Relaxed surfaces of Bi2ZrTiO7 (P41)

Miller indices refer to the conventional cell with roughly a = 7.5 Å, c = 10.6 Å. A slab's termination, or an adsorbate's site, needn't be the most stable one. Unless it was free, the lattice is the bulk crystal's, which may come from another functional.

A (100) slab (16 Bi, 56 O, 8 Ti and 8 Zr atoms), relaxed in r2SCAN with the first 44 atoms held:
88
Lattice="7.5199 0 0 0 10.7999 0 0 0 30.9079" pbc="T T F"
Zr 1.878 10.766 11.724
O 0.341 9.3 11.89
Bi 1.89 5.732 11.988
O 7.324 6.6 12.035
O 3.326 9.366 12.231
O 4.23 6.727 12.279
O 5.462 1.622 13.43
O 1.963 7.281 13.531
Ti 3.782 8.135 13.478
O 2.005 0.716 13.637
Bi 7.226 3.032 13.584
Zr 7.49 8.066 13.572
O 5.683 4.581 13.657
O 5.577 8.816 13.699
O 1.736 4.322 13.752
Bi 3.542 2.541 13.901
O 6.982 6.667 15.02
O 0.585 9.427 14.984
O 4.062 6.663 15.176
O 3.482 9.363 15.152
Bi 5.313 10.641 15.236
Ti 1.784 0.035 15.432
Ti 5.736 5.435 15.476
O 3.458 1.263 15.732
Bi 2.207 5.241 15.672
O 4.038 3.963 15.756
O 0.537 1.267 15.888
O 6.935 4.027 15.924
Bi 3.978 7.941 17.007
O 1.943 3.416 17.209
O 5.784 9.722 17.156
Zr 0.03 2.666 17.336
O 5.515 6.116 17.271
Bi 0.294 8.432 17.324
O 1.837 9.981 17.251
O 5.557 1.881 17.377
Ti 3.738 2.735 17.43
O 2.058 7.022 17.478
O 3.29 1.327 18.629
O 4.194 3.967 18.676
Bi 5.63 0.332 18.92
O 0.196 1.2 18.873
O 7.179 3.9 19.018
Zr 5.642 5.366 19.184
O 4.055 6.648 7.673
O 6.98 6.938 7.755
Bi 2.452 5.159 8.029
Ti 5.802 5.774 8.217
O 4.189 4.085 8.517
O 6.929 4.257 8.485
Bi 3.718 8.107 9.427
O 1.936 3.248 9.484
O 5.969 9.651 9.559
O 2.257 6.488 9.71
O 1.956 9.448 9.693
O 5.538 1.992 9.773
Zr 7.471 2.909 9.804
Bi 0.075 8.282 9.804
O 5.545 6.391 9.927
Ti 3.792 2.872 9.981
O 3.245 1.269 10.932
O 0.259 1.144 11.017
Bi 5.712 0.268 11.128
O 4.099 4.001 11.338
O 7.2 3.934 11.486
Zr 5.614 5.422 11.714
Zr 1.906 0.022 19.194
O 0.32 9.334 19.422
O 3.421 9.401 19.57
Bi 1.808 5.668 19.78
O 7.261 6.544 19.891
O 4.275 6.669 19.976
Ti 3.728 8.272 20.927
O 1.975 0.991 20.981
Bi 7.445 2.882 21.104
O 1.982 7.392 21.135
Zr 0.049 8.309 21.104
O 5.263 1.089 21.198
O 5.564 4.048 21.214
O 1.55 4.251 21.349
O 5.584 8.648 21.424
Bi 3.802 2.707 21.481
O 3.331 9.485 22.391
O 0.591 9.657 22.423
Ti 1.718 0.374 22.691
Bi 5.068 10.559 22.879
O 3.465 1.248 23.235
O 0.539 1.538 23.152

A (110) slab (16 Bi, 56 O, 8 Ti and 8 Zr atoms), relaxed in r2SCAN with the first 34 atoms held:
88
Lattice="10.6348 0 0 0 10.7999 0 0 0 27.8921" pbc="T T F"
O 2.732 1.267 11.974
O 7.895 6.727 12.033
Bi 9.506 0.332 12.402
Ti 3.936 0.035 12.534
Zr 1.349 2.666 12.639
Zr 9.328 5.366 12.597
Ti 6.73 8.135 12.565
Bi 6.262 2.541 12.694
Bi 1.544 8.432 12.817
Bi 4.065 5.241 13.002
O 5.335 9.363 13.536
O 10.532 3.9 13.566
O 7.952 1.622 13.719
O 0.38 1.2 13.844
O 4.907 1.263 13.929
O 2.791 3.416 13.902
O 2.687 9.981 13.857
O 7.948 4.581 14.035
O 10.255 6.6 14.048
O 5.728 6.663 13.963
O 7.843 8.816 13.99
O 2.682 7.022 14.173
O 0.102 9.3 14.326
O 5.3 3.963 14.356
Bi 6.57 10.641 14.89
Bi 9.09 3.032 15.075
Bi 4.373 7.941 15.198
Ti 3.905 2.735 15.328
Zr 9.285 8.066 15.253
Zr 1.307 10.766 15.295
Ti 6.699 5.435 15.358
Bi 1.129 5.732 15.49
O 2.74 1.327 15.859
O 7.903 6.667 15.918
Bi 6.644 8.133 7.643
Bi 9.617 5.218 7.741
O 8.06 6.621 8.238
O 8.305 3.718 8.597
O 7.913 9.432 8.723
O 0.165 6.722 8.785
O 5.342 6.848 8.753
O 5.231 9.518 9.001
O 0.077 4.161 9.347
Ti 9.123 2.93 10.047
Zr 4.106 8.05 10.038
Zr 6.702 10.628 10.009
O 2.622 6.707 10.083
Bi 9.508 8.052 10.07
O 8.016 1.378 10.175
Ti 1.162 5.54 10.224
Bi 6.554 5.599 10.251
O 10.608 9.48 11.242
O 10.406 1.997 11.285
O 8.428 4.042 11.286
O 5.448 0.595 11.414
O 5.247 4.394 11.39
O 10.61 6.397 11.355
O 5.408 7.287 11.363
O 3.434 9.34 11.413
O 7.378 9.377 11.395
O 1.771 4.334 11.451
O 8.864 9.734 16.441
O 0.025 0.997 16.537
O 5.226 1.887 16.529
O 7.201 3.94 16.479
O 3.257 3.977 16.497
O 5.187 5.995 16.478
O 5.387 9.794 16.502
O 0.027 4.08 16.65
O 0.229 7.397 16.607
O 2.207 9.442 16.606
Bi 4.08 0.199 17.641
Ti 9.473 0.14 17.668
O 2.619 6.778 17.717
O 8.012 1.307 17.809
Bi 1.127 2.652 17.822
Ti 1.512 8.33 17.845
Zr 6.529 2.65 17.854
Zr 3.933 5.229 17.883
O 10.558 9.56 18.545
O 5.404 4.118 18.891
O 10.47 1.322 19.107
O 5.293 1.448 19.139
O 2.722 4.032 19.169
O 2.33 9.118 19.295
O 2.575 1.221 19.654
Bi 3.99 2.733 20.249
Bi 1.017 10.618 20.151

A (112) slab (24 Bi, 84 O, 12 Ti and 12 Zr atoms), relaxed in r2SCAN with the first 44 atoms held:
132
Lattice="10.6348 0 0 0 15.157 0 0 0 25.3731" pbc="T T F"
Bi 6.57 14.615 11.289
O 0.38 1.161 11.497
O 4.907 1.146 11.602
Bi 6.262 2.923 11.618
O 1.913 5.025 11.601
O 8.663 4.977 11.564
O 4.937 8.595 11.643
O 0.41 8.7 11.626
O 7.952 1.549 11.704
Zr 1.349 3.05 11.667
Ti 1.412 10.73 11.662
O 1.972 12.452 11.668
O 8.722 12.49 11.716
Zr 1.307 14.42 11.665
Ti 1.381 6.846 11.759
O 5.545 12.774 11.849
O 5.09 5.162 11.883
O 8 8.808 12.028
Bi 6.446 6.965 12.061
Bi 6.862 10.764 12.051
O 10.591 6.55 13.03
O 2.586 7.331 13.021
O 2.74 14.994 13.022
O 2.791 2.698 13.093
O 10.532 3.279 13.193
O 2.526 10.215 13.156
O 0.017 10.924 13.216
O 0.044 13.942 13.219
Bi 9.69 8.744 13.403
Zr 9.328 5.004 13.531
Zr 3.968 8.795 13.529
Ti 9.253 12.676 13.535
Ti 3.905 1.213 13.631
Bi 4.189 12.98 13.649
Bi 9.09 1.602 13.659
Bi 4.065 4.63 13.732
O 5.42 10.324 13.735
O 5.3 2.769 13.801
O 8.004 11.139 13.879
O 5.228 14.886 13.922
O 7.948 3.435 14.006
O 5.406 7.267 13.962
O 8.049 13.946 14
O 7.895 6.369 14.084
Bi 0.855 3.5 7.264
O 6.393 4.942 7.29
O 6.929 0.996 7.441
O 6.863 8.945 7.563
O 6.43 12.585 7.553
O 10.016 12.252 7.796
O 3.404 1.036 7.95
O 9.996 4.697 7.939
O 3.122 8.544 7.892
Zr 6.678 3.037 7.966
Zr 6.675 6.865 7.973
Bi 0.979 10.925 7.989
Bi 1.54 7.13 8.099
Ti 6.656 14.405 8.099
O 2.296 4.708 8.212
Ti 6.661 10.743 8.158
Bi 1.622 14.767 8.209
O 0.483 1.635 8.264
O 0.149 8.754 8.287
O 2.452 12.575 8.361
O 8.143 6.502 9.157
O 5.137 10.487 9.153
O 5.271 2.739 9.3
O 8 3.401 9.29
O 5.274 7.041 9.276
O 7.973 14.141 9.299
O 7.906 10.978 9.382
O 5.391 14.771 9.378
Ti 3.936 1.247 9.609
Zr 4.048 8.69 9.655
Zr 9.378 12.551 9.699
Ti 9.353 4.992 9.837
Bi 9.571 1.543 9.877
Bi 3.557 4.813 9.927
Bi 9.499 8.423 9.947
O 0.136 14.098 9.885
Bi 3.773 12.206 9.963
O 10.579 6.487 10.094
O 2.52 7.198 10.093
O 0.196 11.026 10.057
O 2.684 14.962 10.088
O 2.85 2.696 10.249
O 10.485 3.487 10.26
O 2.781 10.265 10.34
O 3.16 1.254 15.306
Bi 1.378 10.818 15.293
O 3.071 8.912 15.369
O 5.599 12.582 15.369
O 7.558 1.235 15.518
O 5.626 4.877 15.49
O 10.2 5.138 15.461
Ti 6.769 7.069 15.522
O 7.425 8.747 15.461
Zr 6.612 10.636 15.506
O 10.308 12.511 15.474
O 2.766 12.818 15.517
Ti 6.55 3.217 15.582
Zr 6.732 14.472 15.574
O 10.412 1.506 15.795
Bi 1.104 14.525 15.84
O 10.614 9.278 16.131
O 2.697 5.283 16.182
Bi 1.284 3.231 16.271
Bi 1.312 7.077 16.329
O 5.187 7.461 16.573
O 5.386 2.415 16.699
O 8.144 11.135 16.715
O 7.879 3.531 16.854
O 7.683 6.328 16.937
O 5.288 10.174 16.95
Ti 3.738 9.184 17.049
O 7.875 13.764 16.987
O 5.236 14.734 17
Ti 9.45 12.774 17.133
Zr 3.855 1.17 17.152
Zr 9.3 5.196 17.188
Bi 8.965 1.648 17.327
O 2.632 10.557 17.342
Bi 4.005 12.873 17.253
Bi 4.341 5.783 17.41
O 10.429 14.29 17.481
O 2.656 14.613 17.475
O 10.335 3.418 17.749
Bi 9.286 9.673 17.702
O 2.526 2.481 17.793
O 2.902 7.56 17.792
O 10.616 6.53 17.858
O 10.153 11.491 18.265

A (101) slab (16 Bi, 56 O, 8 Ti and 8 Zr atoms), relaxed in r2SCAN with the first 34 atoms held:
88
Lattice="7.5199 0 0 0 13.1601 0 0 0 27.2477" pbc="T T F"
O 7.179 12.176 11.415
O 5.462 9.202 11.699
O 2.058 2.458 11.936
Bi 3.978 3.481 12.074
Bi 5.313 6.708 12.164
Zr 5.642 0.124 12.389
Ti 1.784 6.756 12.435
Bi 0.294 3.702 12.614
Bi 3.542 9.687 12.61
Bi 7.226 10.271 12.631
Bi 1.89 0.239 12.864
O 5.784 4.857 13.214
O 7.324 0.924 13.399
O 1.837 5.016 13.44
O 3.458 7.592 13.383
O 0.537 7.506 13.513
O 1.736 11.234 13.506
O 5.683 11.501 13.576
O 4.23 0.889 13.671
O 0.341 3.223 14.823
O 4.038 9.794 14.946
O 1.963 0.629 15.016
O 3.326 3.083 15.141
O 5.557 7.16 15.086
O 6.935 9.751 15.12
Zr 7.49 1.249 15.498
Ti 3.782 1.359 15.46
Zr 1.878 4.521 15.524
Bi 5.63 5.006 15.467
Zr 0.03 7.827 15.501
Ti 3.738 7.83 15.617
Bi 2.207 10.891 15.607
Ti 5.736 11.162 15.557
O 3.29 5.989 15.797
O 4.64 5.186 7.701
O 0.602 7.262 8.634
O 6.931 0.8 8.9
O 5.507 11.497 8.946
O 4.185 0.978 8.954
O 2.018 4.693 9.005
O 3.541 7.546 9.003
Ti 3.951 5.627 9.128
Bi 2.229 2.61 9.307
O 6.996 3.499 9.264
Bi 5.245 9.302 9.309
O 0.345 10.096 9.328
O 1.963 12.57 9.276
Zr 0.03 5.516 9.377
Zr 1.831 8.652 9.377
Zr 0.007 12.088 9.431
Ti 5.803 2.089 9.456
O 3.337 10.221 9.464
Ti 3.791 12.367 9.483
O 4.132 3.445 9.884
O 5.676 6.048 10.028
O 5.773 1.85 11.266
O 0.591 5.785 11.269
O 1.896 8.364 11.33
O 4.088 12.481 11.253
O 3.5 5.655 11.496
O 1.95 8.538 15.643
O 7.013 12.429 15.916
O 5.577 1.806 16.009
O 0.194 5.78 15.961
O 4.126 12.349 15.97
O 4.148 8.153 17.338
O 0.568 1.549 17.429
O 5.46 10.62 17.393
O 3.456 1.311 17.478
O 1.938 4.222 17.553
O 5.109 4.457 17.626
O 7.488 8.198 17.558
O 2.06 10.675 17.988
Bi 4.09 12.223 18.169
Bi 5.146 2.361 18.359
Zr 5.804 8.686 18.526
Bi 0.311 12.766 18.533
Bi 7.422 5.494 18.675
Bi 3.429 5.33 18.782
O 5.818 0.108 18.93
Ti 1.651 2.483 18.913
Bi 1.4 9 19.156
O 1.533 6.599 19.366
O 5.775 6.933 19.399
O 3.349 3.227 19.514
O 0.376 3.502 19.624
O 7.031 9.769 19.718
O 1.501 0.875 19.771
